Relaxed structures: Rh(111) on TiO2(101) (anatase structure)

The metal film is strained to fit the substrate, and the learned potential PET-MAD placed it. DFT then relaxed the substrate's upper half and the film's two nearest planes, with the rest of the film rigid.

The substrate's slab alone (48 O and 24 Ti atoms), relaxed in r2SCAN+rVV10:
72
Lattice="-4.1556 3.5429 0 -9.3766 -10.6286 0 0 0 28.752" pbc="T T F"
O -9.373 -8.618 5.5
O -8.068 -5.075 5.5
O -6.762 -1.533 5.5
O -5.457 2.01 5.5
O -10.72 -6.11 6.119
O -9.415 -2.567 6.119
O -3.954 -2.567 6.119
O -2.648 0.976 6.119
Ti -10.883 -8.061 6.312
Ti -9.578 -4.518 6.312
Ti -4.117 -4.518 6.312
Ti -2.812 -0.976 6.312
O -12.723 -7.383 6.902
O -7.262 -7.383 6.902
O -5.957 -3.84 6.902
O -4.652 -0.298 6.902
Ti -8.261 -9.027 6.95
Ti -6.956 -5.484 6.95
Ti -5.651 -1.941 6.95
Ti -4.346 1.602 6.95
O -10.04 -8.372 7.853
O -8.734 -4.829 7.853
O -7.429 -1.286 7.853
O -1.968 -1.286 7.853
O -12.087 -5.606 8.957
O -6.627 -5.606 8.957
O -5.321 -2.063 8.957
O -4.016 1.48 8.957
Ti -9.616 -8.528 9.723
Ti -8.311 -4.986 9.723
Ti -7.006 -1.443 9.723
Ti -1.545 -1.443 9.723
O -9.312 -6.629 9.87
O -8.007 -3.086 9.87
O -6.702 0.457 9.87
O -1.241 0.457 9.87
O -11.373 -7.881 10.398
O -10.067 -4.338 10.398
O -4.607 -4.338 10.398
O -3.301 -0.796 10.398
Ti -11.104 -5.968 10.512
Ti -5.644 -5.968 10.512
Ti -4.338 -2.425 10.512
Ti -3.033 1.117 10.512
O -8.591 -8.906 11.332
O -7.286 -5.363 11.332
O -5.981 -1.82 11.332
O -4.675 1.723 11.332
O -10.641 -6.139 12.423
O -9.335 -2.596 12.423
O -3.875 -2.596 12.423
O -2.569 0.947 12.423
Ti -8.225 -9.041 13.365
O -13.389 -7.138 13.384
O -7.928 -7.138 13.384
Ti -6.919 -5.498 13.365
O -6.623 -3.595 13.384
Ti -5.614 -1.955 13.365
O -5.318 -0.052 13.384
Ti -4.309 1.587 13.365
Ti -9.77 -6.46 13.938
Ti -8.464 -2.917 13.938
Ti -3.004 -2.917 13.938
Ti -1.698 0.626 13.938
O -9.94 -8.409 14.149
O -8.635 -4.866 14.149
O -7.329 -1.323 14.149
O -1.869 -1.323 14.149
O -11.274 -5.906 14.79
O -5.813 -5.906 14.79
O -4.508 -2.363 14.79
O -3.202 1.18 14.79

The strained film alone (48 Rh atoms), relaxed in r2SCAN+rVV10:
48
Lattice="-4.1556 3.5429 0 -9.3766 -10.6286 0 0 0 28.752" pbc="T T F"
Rh -9.303 -9.559 17.218
Rh -11.381 -7.787 17.218
Rh -8.779 -6.902 17.218
Rh -6.177 -6.016 17.218
Rh -10.857 -5.13 17.218
Rh -8.255 -4.244 17.218
Rh -5.653 -3.359 17.218
Rh -3.052 -2.473 17.218
Rh -7.731 -1.587 17.218
Rh -5.13 -0.702 17.218
Rh -2.528 0.184 17.218
Rh -4.606 1.956 17.218
Rh -10.853 -9.271 19.349
Rh -8.252 -8.385 19.349
Rh -12.931 -7.5 19.349
Rh -10.329 -6.614 19.349
Rh -7.728 -5.728 19.349
Rh -5.126 -4.842 19.349
Rh -9.806 -3.957 19.349
Rh -7.204 -3.071 19.349
Rh -4.602 -2.185 19.349
Rh -2.001 -1.3 19.349
Rh -6.68 -0.414 19.349
Rh -4.078 0.472 19.349
Rh -9.804 -8.098 21.469
Rh -7.203 -7.212 21.469
Rh -11.882 -6.326 21.469
Rh -9.28 -5.441 21.469
Rh -6.679 -4.555 21.469
Rh -4.077 -3.669 21.469
Rh -8.757 -2.783 21.469
Rh -6.155 -1.898 21.469
Rh -3.553 -1.012 21.469
Rh -0.952 -0.126 21.469
Rh -5.631 0.759 21.469
Rh -3.029 1.645 21.469
Rh -9.286 -9.574 23.656
Rh -11.364 -7.803 23.656
Rh -8.762 -6.917 23.656
Rh -6.161 -6.031 23.656
Rh -10.84 -5.145 23.656
Rh -8.239 -4.26 23.656
Rh -5.637 -3.374 23.656
Rh -3.035 -2.488 23.656
Rh -7.715 -1.603 23.656
Rh -5.113 -0.717 23.656
Rh -2.511 0.169 23.656
Rh -4.589 1.94 23.656
